Computed properties of Ti6InSi (P-6m2)

Ti6InSi was modelled from Ti6InGe (P-6m2; itself a constructed crystal) by replacing Ge by Si.

How was it computed?
We optimised the atoms and lattice with plane-wave r2SCAN in our DFT code, keeping the symmetry. For comparison we relaxed it with the hybrid HSE06 (our DFT code).

Computing times, on virtual CPUs of a shared AMD EPYC server
Method | k-points | One run
r2SCAN (our DFT code) | 7×7×8 | 48 s on 1 CPU
MS2 (VASP) | 7×7×8 | not given
HSE06 (our DFT code) | 6×6×7 | 56 s on 4 CPUs
HISS (our DFT code) | 6×6×7 | 71 s on 4 CPUs
One run is the wall time to compute the 8-atom cell from scratch, at fixed geometry with those k-points, plus any analysis of its bands, orbitals and charges, which differs between methods.

The resistivity is only the part that phonons cause in a perfect, ordered crystal, by the Boltzmann equation with harmonic phonons and no thermal expansion. In tests, half of 74 compounds measured 1.1 to 2 times r2SCAN's value, or 1.2 to 2.1 times PBEsol's, in part from their defects. A quarter measured more, carbides often several times as much, and a few about a third less than was computed. With a mean free path under about 3 nm a real metal's resistivity begins to saturate. That is left out, and may be why PBEsol puts titanium's and vanadium's about 25% high. Vanadium's is 60% high in r2SCAN, which makes its coupling too strong. The mean over directions is the inverse of the mean conductivity, and is near a polycrystal's value. HSE06 tends to make a metal's bands too wide and its moments too large, so a GGA is often nearer to measurement.

Where are the atoms?
The crystal is hexagonal (P-6m2). Its primitive cell in JSON:
{"lattice_angstrom": [[5.7602, 0.0, 0.0], [-2.8801, 4.9884, 0.0], [0.0, 0.0, 4.6521]], "species": ["Ti", "Ti", "Ti", "Ti", "Ti", "Ti", "Si", "In"], "fractional": [[0.4945, 0.5055, 0.0], [0.0111, 0.5055, 0.0], [0.4945, 0.9889, 0.0], [0.8325, 0.1675, 0.5], [0.335, 0.1675, 0.5], [0.8325, 0.665, 0.5], [0.3333, 0.6667, 0.5], [0.0, 0.0, 0.0]]}

What does the calculation predict?
Property | r2SCAN | HSE06
Formation energy (eV/atom) | −0.309 | −0.289
Volume per atom (Å³) | 16.71 | 16.57
Resistivity from phonons at 300 K (mean over directions), in μΩ cm | 122.8 | n/a

It has no band gap in r2SCAN, and the states at the Fermi level are mainly Ti d. It has none in HSE06 or HISS either.

What is known of its stability?
At 0 K, r2SCAN finds no imaginary vibration in a supercell of 96 atoms, though the machine-learned potential MACE-MPA-0 finds almost no stiffness against one strain.